Relaxed surfaces of TiSi2 (P6222)

Miller indices refer to the conventional cell with roughly a = 4.7 Å, c = 6.5 Å. A slab's termination, or an adsorbate's site, needn't be the most stable one. Unless it was free, the lattice is the bulk crystal's, which may come from another functional.

A (21-32) slab (48 Si and 24 Ti atoms), relaxed in PBEsol with the first 27 atoms held:
72
Lattice="8.0431 0 0 -2.5805 11.1327 0 0 0 25.788" pbc="T T F"
Ti 1.036 10.345 10.828
Ti 5.26 7.779 11.059
Si 3.506 9.662 11.065
Si 4.982 1.478 11.313
Si 7.419 0.764 11.516
Si -1.434 10.065 11.494
Si 6.348 3.815 11.731
Si 2.545 1.23 12.013
Ti 0.758 3.081 11.985
Ti -0.33 6.082 12.216
Ti 3.894 3.516 12.448
Si 2.14 5.399 12.453
Si 1.036 8.348 12.701
Si 5.244 5.802 12.883
Si 3.473 7.633 12.905
Si 2.402 10.685 13.12
Si -1.401 8.099 13.401
Ti 4.855 9.951 13.374
Ti 6.348 1.818 13.605
Si 0.775 1.135 13.842
Ti -0.052 10.385 13.837
Si -0.33 4.085 14.09
Si 3.878 1.539 14.272
Si 2.107 3.37 14.294
Si 1.036 6.422 14.509
Si 5.277 3.836 14.79
Ti 3.49 5.688 14.762
Si 7.265 2.147 7.648
Si 5.086 5.458 7.708
Ti -0.54 4.764 7.841
Si 1.494 2.886 7.873
Ti -1.677 7.715 8.1
Ti 2.539 5.17 8.327
Si 0.721 6.979 8.37
Si -0.174 9.733 8.648
Si 3.958 7.428 8.779
Si 2.289 9.382 8.802
Si 3.614 1.214 9.053
Ti 6.069 0.521 9.209
Ti 5.029 3.443 9.346
Si 5.266 9.74 9.307
Ti 1.105 0.902 9.562
Si -0.566 2.888 9.838
Si 6.36 5.75 9.924
Si 2.542 3.203 10.096
Si 0.758 5.023 10.123
Si -0.327 8.052 10.401
Ti 2.15 7.323 10.528
Si 3.937 5.466 10.631
Ti 2.411 8.72 14.987
Ti -1.412 6.111 15.203
Si 4.899 8.028 15.234
Si 3.761 10.928 15.501
Si -0.069 8.405 15.631
Si -0.332 2.11 15.713
Si -1.845 10.241 15.681
Si 1.284 10.758 16.136
Ti 2.059 1.471 16.268
Ti 0.987 4.448 16.366
Si 3.48 3.648 16.456
Ti 5.334 1.842 16.681
Si 2.37 6.76 16.773
Si 6.317 4.261 16.994
Si 4.863 6.249 17.1
Si 3.767 9.068 17.282
Si -0.096 6.513 17.45
Ti -1.777 8.357 17.535
Ti 7.687 0.178 17.735
Ti 1.257 8.714 17.921
Si -0.484 10.557 17.918
Si -0.117 2.686 17.953
Si 2.365 10.954 18.253

A (10-13) slab (72 Si and 36 Ti atoms), relaxed in PBEsol with the first 40 atoms held:
108
Lattice="9.374 0 0 2.3435 13.8206 0 0 0 26.2182" pbc="T T F"
Ti 1.172 6.425 11.189
Ti 5.859 6.425 11.189
Ti 5.859 11.032 11.189
Ti 10.546 11.032 11.189
Si 2.344 1.194 11.525
Si 7.031 1.194 11.525
Si 3.543 5.219 11.837
Si 8.23 5.219 11.837
Si 3.487 9.826 11.837
Si 8.174 9.826 11.837
Ti 4.687 0.03 12.149
Ti 9.374 0.03 12.149
Si 1.144 4.055 12.462
Si 5.831 4.055 12.462
Si 5.887 8.662 12.462
Si 10.574 8.662 12.462
Si 4.687 12.687 12.774
Si 9.374 12.687 12.774
Ti 3.515 2.849 13.109
Ti 8.202 2.849 13.109
Ti 3.515 7.456 13.109
Ti 8.202 7.456 13.109
Si 2.344 11.438 13.444
Si 7.031 11.438 13.444
Si 1.2 1.642 13.757
Si 5.887 1.642 13.757
Si 1.144 6.249 13.757
Si 5.831 6.249 13.757
Ti 4.687 10.274 14.069
Ti 9.374 10.274 14.069
Si 3.487 0.479 14.381
Si 8.174 0.479 14.381
Si 3.543 5.086 14.381
Si 8.23 5.086 14.381
Si 2.344 9.111 14.693
Si 7.031 9.111 14.693
Ti 1.172 3.879 15.029
Ti 5.859 3.879 15.029
Ti 3.515 13.093 15.029
Ti 8.202 13.093 15.029
Si 2.355 8.169 7.535
Si 7.042 8.169 7.535
Si 5.745 10.087 8.105
Si 10.432 10.087 8.105
Ti 4.788 12.525 8.167
Ti 9.475 12.525 8.167
Ti 4.673 7.418 8.293
Ti 9.36 7.418 8.293
Si 3.177 1.375 8.372
Si 7.864 1.375 8.372
Si 2.46 12.02 8.384
Si 7.147 12.02 8.384
Si 4.786 3.002 8.687
Si 9.473 3.002 8.687
Si 2.322 6.121 8.923
Si 7.009 6.121 8.923
Ti 1 0.714 9.331
Ti 5.687 0.714 9.331
Ti 3.537 9.894 9.263
Ti 8.224 9.894 9.263
Si 4.53 5.123 9.496
Si 9.217 5.123 9.496
Si 5.933 8.726 10.049
Si 10.62 8.726 10.049
Ti 2.344 3.547 10.078
Ti 7.031 3.547 10.078
Si 5.826 13.474 10.104
Si 10.513 13.474 10.104
Si 3.47 7.624 10.554
Si 8.157 7.624 10.554
Si 3.553 12.16 10.593
Si 8.24 12.16 10.593
Si 4.746 2.386 11.001
Si 9.433 2.386 11.001
Si 4.746 7.918 15.217
Si 9.433 7.918 15.217
Si 5.896 11.965 15.625
Si 10.583 11.965 15.625
Si 3.47 2.68 15.663
Si 8.157 2.68 15.663
Ti 2.343 6.757 16.139
Ti 7.03 6.757 16.139
Si 3.482 10.651 16.114
Si 8.169 10.651 16.114
Si 1.246 1.578 16.169
Si 5.933 1.578 16.169
Si 4.529 5.181 16.721
Si 9.216 5.181 16.721
Ti 5.686 9.59 16.886
Ti 10.373 9.59 16.886
Ti 3.537 0.41 16.956
Ti 8.224 0.41 16.956
Si 2.322 4.182 17.295
Si 7.009 4.182 17.295
Si 4.785 7.302 17.531
Si 9.472 7.302 17.531
Si 3.176 8.929 17.846
Si 7.863 8.929 17.846
Si 4.804 12.104 17.835
Si 9.491 12.104 17.835
Ti 4.673 2.886 17.926
Ti 9.36 2.886 17.926
Si 1.058 0.217 18.113
Si 5.745 0.217 18.113
Ti 2.445 11.601 18.051
Ti 7.132 11.601 18.051
Si 2.355 2.135 18.685
Si 7.042 2.135 18.685

A (21-32) slab (48 Si and 24 Ti atoms), relaxed in PBEsol with the first 27 atoms held:
72
Lattice="8.0431 0 0 -2.5805 11.1327 0 0 0 25.9916" pbc="T T F"
Ti 2.402 8.688 11.031
Ti -1.417 6.122 11.263
Si 4.872 8.005 11.268
Si 3.767 10.954 11.516
Si -0.068 8.408 11.698
Si -1.839 10.24 11.72
Si -0.33 2.159 11.935
Ti 2.124 1.424 12.188
Si 1.33 10.706 12.216
Ti 1.036 4.425 12.42
Ti 5.26 1.859 12.651
Si 3.506 3.742 12.657
Si 2.402 6.691 12.905
Si 6.609 4.145 13.087
Si 4.839 5.977 13.109
Si 3.767 9.028 13.324
Si -0.035 6.442 13.605
Ti -1.822 8.294 13.577
Ti 7.714 0.162 13.809
Ti 1.314 8.728 14.04
Si -0.44 10.611 14.046
Si 1.036 2.428 14.294
Si 3.473 1.714 14.498
Si 2.663 11.014 14.475
Si 2.402 4.765 14.712
Si 6.642 2.179 14.994
Ti 4.855 4.031 14.966
Si 5.932 1.96 7.019
Si -0.071 0.714 7.642
Si 6.388 4.017 7.904
Ti 0.7 3.144 8.002
Si 2.444 1.23 8.138
Ti -0.308 6.128 8.342
Ti 3.924 3.416 8.468
Si 2.068 5.251 8.584
Si 1.225 8.095 8.845
Si 5.274 5.843 8.991
Si 3.665 7.781 8.986
Si 2.405 10.68 9.303
Ti 4.857 10.036 9.377
Si -1.406 8.125 9.539
Ti 6.357 1.813 9.641
Ti -0.062 10.368 9.825
Si 0.758 1.141 9.938
Si -0.328 4.085 10.148
Si 3.885 1.546 10.293
Si 2.109 3.341 10.308
Si 1.034 6.41 10.609
Ti 3.497 5.683 10.74
Si 5.265 3.829 10.821
Ti 3.779 7.049 15.193
Ti -0.052 4.463 15.363
Si 6.261 6.361 15.445
Si 5.139 9.286 15.687
Si 1.297 6.73 15.839
Si -0.473 8.577 15.877
Si 1.068 0.511 16.136
Si 2.682 9.067 16.337
Ti 0.908 10.895 16.384
Ti 2.373 2.773 16.58
Si 4.839 1.988 16.664
Ti 6.655 0.174 16.836
Si 3.723 5.09 16.966
Si -0.236 2.569 17.146
Si 6.247 4.533 17.259
Si 5.141 7.436 17.454
Si 1.214 4.761 17.695
Ti -0.411 6.694 17.73
Ti -1.55 9.67 17.898
Ti 2.619 7.047 18.118
Si 0.892 8.909 18.107
Si 3.744 9.312 18.477

A (22-41) slab (54 Si and 27 Ti atoms), relaxed in PBEsol with the first 31 atoms held:
81
Lattice="8.1182 0 0 4.0591 13.281 0 0 0 24.7236" pbc="T T F"
Si 7.458 0.447 10.453
Si 5.38 9.237 10.81
Ti 8.118 9.237 10.81
Si 10.857 9.237 10.81
Si 3.399 4.746 11.167
Ti 6.089 4.741 11.195
Si 8.778 4.736 11.222
Si 4.719 6.891 11.551
Si 7.458 6.881 11.607
Ti 10.148 6.886 11.579
Si 1.321 2.39 11.963
Ti 4.059 2.39 11.963
Si 6.798 2.39 11.963
Ti 6.089 11.175 12.348
Si 11.517 11.18 12.32
Si 8.778 11.17 12.376
Si 0.66 0.043 12.705
Ti 6.089 0.038 12.732
Si 3.399 0.034 12.76
Ti 4.059 8.824 13.117
Si 6.798 8.824 13.117
Si 9.439 8.824 13.117
Ti 2.03 4.328 13.501
Si 4.719 4.323 13.529
Si 7.458 4.333 13.474
Si 3.399 6.467 13.913
Ti 6.089 6.472 13.886
Si 8.778 6.477 13.858
Si 2.739 1.976 14.27
Si 5.38 1.976 14.27
Ti 8.118 1.976 14.27
Ti 4.048 3.176 7.385
Si 1.594 2.924 7.541
Si 6.505 3.368 7.607
Si 11.398 11.936 7.722
Ti 6.051 11.977 7.804
Si 8.701 11.805 7.929
Ti 6.042 0.838 8.121
Si 0.607 0.745 8.227
Si 3.378 0.857 8.168
Si 9.667 9.608 8.527
Ti 4.134 9.699 8.501
Si 6.714 9.706 8.621
Ti 2.047 5.113 8.891
Si 4.702 5.1 8.919
Si 7.453 5.212 8.972
Ti 6.086 7.327 9.302
Si 8.86 7.311 9.291
Si 3.457 7.327 9.354
Ti 8.11 2.824 9.565
Si 2.776 2.814 9.695
Si 5.346 2.753 9.681
Si 4.708 11.591 10.082
Si 7.451 11.595 10.064
Ti 10.147 11.593 10.084
Ti 2.045 0.44 10.436
Si 4.715 0.442 10.392
Si 7.47 10.746 14.61
Ti 10.167 10.761 14.626
Si 4.736 10.756 14.651
Ti 6.098 12.896 14.989
Si 8.792 12.893 14.997
Si 11.536 12.879 15.022
Si 2.657 8.401 15.428
Si 5.475 8.422 15.456
Ti 8.119 8.39 15.477
Si 3.421 3.894 15.744
Si 8.769 3.951 15.728
Ti 6.062 3.908 15.805
Si 4.638 6.14 16.036
Si 7.403 6.043 16.176
Ti 1.991 6.063 16.156
Si 6.704 1.478 16.439
Si 1.525 1.632 16.509
Ti 4.125 1.529 16.565
Si 3.466 10.347 16.755
Ti 6.089 10.431 16.93
Si 8.78 10.392 16.886
Si 4.683 12.705 17.159
Si 7.456 12.523 17.269
Ti 10.155 12.451 17.284

A (31-41) slab (60 Si and 30 Ti atoms), relaxed in PBEsol with the first 36 atoms held:
90
Lattice="8.0431 0 0 -1.5165 13.9356 0 0 0 26.3803" pbc="T T F"
Si 3.727 2.979 11.093
Si 4.831 5.275 11.101
Si 0.624 3.543 11.264
Ti -0.353 8.822 11.44
Si 0.734 11.154 11.409
Ti 4.554 9.429 11.625
Si 5.126 0.729 11.788
Ti 6.197 3.069 11.81
Si 1.957 1.38 11.986
Si 0.996 6.623 12.202
Si 2.1 8.919 12.211
Si 5.936 7.187 12.374
Si 7.563 0.862 12.519
Ti 4.958 12.466 12.55
Ti 1.822 13.073 12.735
Si 2.394 4.373 12.897
Ti 3.466 6.713 12.919
Si 7.268 5.024 13.095
Si 6.308 10.267 13.311
Si -0.631 12.563 13.32
Si 3.204 10.83 13.483
Si 4.831 4.506 13.628
Ti 3.744 2.174 13.659
Ti 0.607 2.781 13.844
Si -0.337 8.017 14.007
Ti 0.734 10.356 14.029
Si 4.537 8.668 14.205
Si 6.197 2.271 14.43
Si 3.576 13.911 14.421
Si 1.989 0.539 14.593
Si 2.1 8.15 14.737
Ti 1.012 5.818 14.769
Ti 5.919 6.425 14.953
Ti 7.563 0.065 15.138
Si 4.975 11.66 15.116
Si 1.806 12.311 15.314
Si 6.483 0.075 7.621
Si 3.163 0.261 7.883
Si 0.77 0.211 8.205
Ti 6.289 11.848 8.183
Ti 3.254 12.34 8.319
Si 3.723 3.782 8.496
Ti 4.778 6.045 8.634
Si 0.439 3.93 8.898
Si 0.742 11.92 8.912
Si -0.523 9.673 8.98
Si 4.574 10.245 9.126
Ti 5.026 1.512 9.174
Si 6.057 3.872 9.247
Ti 2.042 2.062 9.391
Si 0.986 7.465 9.618
Ti 2.086 9.745 9.581
Si 5.975 7.93 9.77
Si 7.54 1.612 9.987
Si 4.927 13.242 10.021
Ti 2.363 5.18 10.251
Si 3.431 7.503 10.314
Si 1.9 13.788 10.262
Ti 7.307 5.751 10.428
Si 6.348 11.028 10.722
Ti -0.628 13.352 10.699
Si 3.169 11.642 10.891
Si 3.455 5.883 15.466
Si 2.353 3.643 15.551
Si 7.288 4.184 15.718
Si -0.619 11.826 15.808
Ti 6.329 9.483 15.914
Si 3.719 1.357 16.078
Ti 3.181 10.06 16.123
Ti 4.828 3.686 16.212
Si 0.619 2.055 16.389
Si -0.303 7.221 16.537
Si 4.447 7.82 16.639
Si 0.716 9.557 16.639
Si 6.25 1.512 16.996
Ti 3.596 13.042 16.986
Si 1.047 4.979 17.306
Ti 2.093 7.33 17.291
Ti 0.485 13.752 17.251
Si 6.031 5.569 17.512
Si 5.033 10.883 17.681
Si 6.089 13.172 17.654
Si 1.7 11.535 17.794
Si 3.593 5.27 17.879
Ti 2.426 2.84 18.075
Ti 7.273 3.48 18.291
Ti -0.648 11.024 18.313
Si 4.142 1.002 18.386
Si 0.427 1.334 18.707
Si 4.846 3.353 18.909

A (20-23) slab (42 Si and 21 Ti atoms), relaxed in PBEsol:
63
Lattice="4.687 0 0 2.3435 17.8655 0 0 0 25.6142" pbc="T T F"
Si 4.704 6.14 7.376
Si 3.445 8.196 7.358
Si 3.682 3.663 7.457
Ti 1.222 2.739 8.333
Ti 2.331 5.651 8.378
Ti 1.15 8.522 8.386
Si 2.349 13.635 8.774
Si 5.774 15.701 8.755
Si 5.828 11.042 8.933
Si 3.504 1.87 9.349
Si 4.717 4.697 9.405
Si 3.551 7.581 9.595
Ti 3.487 10.116 9.72
Ti 4.675 13.188 9.78
Ti 3.475 16.058 9.799
Si 1.177 0.786 10.227
Si 2.338 3.746 10.395
Si 1.133 6.744 10.372
Si 5.823 9.21 10.847
Si 2.359 12.192 10.77
Si 5.884 15.136 10.997
Ti 5.858 17.696 11.21
Ti 4.684 2.821 11.371
Ti 3.501 5.797 11.37
Si 4.667 11.244 11.76
Si 3.463 14.267 11.764
Si 3.543 8.363 11.881
Si 2.322 1.903 12.305
Si 1.194 4.84 12.332
Si 3.489 16.77 12.264
Ti 2.306 10.363 12.807
Ti 5.845 13.308 12.756
Ti 1.158 7.417 12.858
Si 4.666 0.956 13.309
Si 5.881 15.886 13.283
Si 3.489 3.955 13.351
Si 3.543 12.362 13.734
Si 3.463 6.458 13.851
Si 4.667 9.481 13.854
Ti 2.34 0.038 14.243
Ti 3.501 14.928 14.244
Ti 1.171 3.029 14.404
Si 1.197 5.589 14.617
Si 2.359 8.533 14.844
Si 5.823 11.516 14.767
Si 5.82 13.981 15.242
Si 2.338 16.979 15.219
Si 3.52 2.074 15.387
Ti 3.475 4.667 15.816
Ti 4.675 7.537 15.834
Ti 3.487 10.609 15.894
Si 3.551 13.145 16.019
Si 4.717 16.028 16.21
Si 1.16 0.99 16.265
Si 5.828 9.683 16.682
Si 2.349 7.09 16.84
Si 1.087 5.025 16.86
Ti 5.837 12.204 17.228
Ti 2.331 15.074 17.236
Ti 3.565 0.121 17.281
Si 4.704 14.585 18.238
Si 3.682 17.062 18.157
Si 3.445 12.529 18.256

A (10-10) slab (18 Si and 9 Ti atoms), relaxed in PBEsol with the first 9 atoms held:
27
Lattice="4.687 0 0 0 6.5363 0 0 0 26.217" pbc="T T F"
Ti 0 1.089 11.409
Si 3.487 3.268 12.069
Si 1.2 5.447 12.069
Si 2.344 1.089 12.73
Ti 1.172 3.268 13.439
Ti 3.515 5.447 13.439
Si 0 1.089 14.148
Si 3.543 3.268 14.808
Si 1.144 5.447 14.808
Ti 2.344 1.089 7.526
Si 1.282 3.212 8.131
Si 3.405 5.503 8.131
Si 0 1.089 8.684
Ti 3.564 3.264 9.34
Ti 1.123 5.451 9.34
Si 2.344 1.089 10.138
Si 1.212 3.269 10.756
Si 3.475 5.446 10.756
Ti 2.344 1.089 15.472
Si 1.119 3.295 16.056
Si 3.568 5.42 16.056
Si 0 1.089 16.821
Ti 3.441 3.313 17.509
Ti 1.246 5.402 17.509
Si 2.344 1.089 18.126
Si 1.027 3.036 18.523
Si 3.66 5.679 18.523

A (10-13) slab (36 Si and 18 Ti atoms), relaxed in PBEsol with the first 21 atoms held:
54
Lattice="4.687 0 0 2.3435 13.8206 0 0 0 26.5305" pbc="T T F"
Si 4.687 4.77 11.189
Si 5.887 8.795 11.502
Si 5.831 13.402 11.502
Ti 2.344 3.606 11.814
Si 3.487 7.632 12.126
Si 3.543 12.238 12.126
Si 4.687 2.443 12.438
Ti 1.172 6.425 12.774
Ti 5.859 11.032 12.774
Si 2.344 1.194 13.109
Si 3.543 5.219 13.421
Si 3.487 9.826 13.421
Ti 4.687 0.03 13.734
Si 1.144 4.055 14.046
Si 5.887 8.662 14.046
Si 4.687 12.687 14.358
Ti 3.515 2.849 14.693
Ti 3.515 7.456 14.693
Si 2.344 11.438 15.029
Si 1.2 1.642 15.341
Si 1.144 6.249 15.341
Si 4.758 11.669 7.241
Si 3.506 13.635 7.844
Ti 2.382 10.889 8.003
Si 1.244 5.447 8.376
Si 4.789 9.635 8.685
Ti 3.512 4.411 8.939
Ti 5.902 13.483 8.91
Si 2.273 8.397 9.259
Si 1.104 3.311 9.63
Si 3.603 12.29 9.74
Ti 4.637 7.17 9.851
Si 3.57 1.982 10.164
Si 5.856 11.223 10.239
Si 2.332 6.061 10.463
Ti 1.199 0.808 10.766
Ti 3.525 10.013 10.871
Ti 4.686 10.278 15.638
Si 3.516 0.432 15.975
Si 3.521 5.079 15.988
Si 2.32 9.077 16.237
Ti 1.21 3.892 16.637
Ti 3.551 13.057 16.65
Si 4.688 7.869 16.912
Si 3.601 2.553 17.228
Si 5.927 11.821 17.296
Ti 2.294 6.714 17.56
Si 3.469 10.52 17.835
Si 1.222 1.591 17.86
Si 4.593 5.666 18.111
Ti 3.569 0.235 18.523
Ti 5.899 9.406 18.519
Si 3.684 8.251 19.083
Si 3.571 13.581 19.312

A (10-12) slab (30 Si and 15 Ti atoms), relaxed in PBEsol:
45
Lattice="4.687 0 0 0 10.4225 0 0 0 27.4483" pbc="T T F"
Si 3.681 3.03 7.469
Si 0.006 5.497 7.751
Si 3.422 7.533 7.993
Ti 1.219 1.984 8.192
Ti 2.322 4.854 8.661
Si 3.478 0.978 9.069
Ti 1.133 7.665 9.056
Si 0.032 3.76 9.545
Si 1.179 10.174 9.789
Si 3.54 6.594 10.122
Si 2.331 2.69 10.387
Ti 3.521 9.087 10.613
Si 1.136 5.645 10.795
Ti 0.007 1.616 11.184
Ti 3.509 4.574 11.63
Si 1.156 8.022 11.596
Si 2.338 0.543 11.956
Si 1.193 3.503 12.491
Si 3.542 7.026 12.524
Si 4.661 9.877 12.828
Si 3.463 2.462 13.272
Ti 1.154 5.958 13.345
Ti 2.308 8.881 13.724
Ti 1.154 1.383 14.103
Si 3.463 4.879 14.177
Si 4.661 7.886 14.621
Si 3.542 0.315 14.924
Si 1.193 3.838 14.957
Si 2.338 6.797 15.492
Ti 3.509 2.766 15.819
Si 1.156 9.741 15.853
Ti 0.007 5.725 16.264
Si 1.136 1.695 16.653
Ti 3.521 8.676 16.836
Si 2.331 4.651 17.062
Si 3.54 0.746 17.326
Si 1.179 7.589 17.659
Si 0.032 3.58 17.904
Si 3.478 6.363 18.38
Ti 1.133 10.098 18.393
Ti 2.322 2.486 18.787
Ti 1.219 5.357 19.257
Si 3.422 10.23 19.455
Si 0.006 1.844 19.697
Si 3.681 4.311 19.98
